Relaxed crystal structures

CsHgCl2F (I4/mcm), relaxed in r2SCAN+rVV10:
{"group": "I4/mcm", "cell": {"a": 7.56, "c": 9.193}, "sites": [["Cs", "4a", 0, 0, 0.25], ["Hg", "4d", 0, 0.5, 0], ["Cl", "8h", 0.2344, 0.7344, 0], ["F", "4b", 0, 0.5, 0.25]]}

CsHgCl3 (I4/mcm), relaxed in r2SCAN+rVV10:
{"group": "I4/mcm", "cell": {"a": 7.486, "c": 10.744}, "sites": [["Cs", "4a", 0, 0, 0.25], ["Hg", "4d", 0, 0.5, 0], ["Cl", "8h", 0.234, 0.734, 0], ["Cl", "4b", 0, 0.5, 0.25]]}

CsHgF (P4/nmm), relaxed in r2SCAN+rVV10:
{"group": "P4/nmm", "origin": 2, "cell": {"a": 4.145, "c": 9.782}, "sites": [["Hg", "2c", 0.25, 0.25, 0.0677], ["F", "2c", 0.25, 0.25, 0.3625], ["Cs", "2c", 0.25, 0.25, 0.658]]}

Cs2HgCl2 (P4/nmm), relaxed in r2SCAN+rVV10:
{"group": "P4/nmm", "origin": 2, "cell": {"a": 4.828, "c": 17.383}, "sites": [["Hg", "2c", 0.25, 0.25, 0.021], ["Cl", "2c", 0.25, 0.25, 0.2059], ["Cs", "2c", 0.25, 0.25, 0.4026], ["Cl", "2c", 0.25, 0.25, 0.6032], ["Cs", "2c", 0.25, 0.25, 0.8025]]}

Cs4HgF4 (I4/mmm), relaxed in r2SCAN+rVV10:
{"group": "I4/mmm", "cell": {"a": 4.155, "c": 29.444}, "sites": [["Hg", "2a", 0, 0, 0], ["F", "4e", 0, 0, 0.1022], ["Cs", "4e", 0, 0, 0.2004], ["F", "4e", 0, 0, 0.304], ["Cs", "4e", 0, 0, 0.4036]]}

CsHgClF2 (I4/mcm), relaxed in r2SCAN:
{"group": "I4/mcm", "cell": {"a": 6.724, "c": 10.433}, "sites": [["Cs", "4a", 0, 0, 0.25], ["Hg", "4d", 0, 0.5, 0], ["F", "8h", 0.2303, 0.7303, 0], ["Cl", "4b", 0, 0.5, 0.25]]}
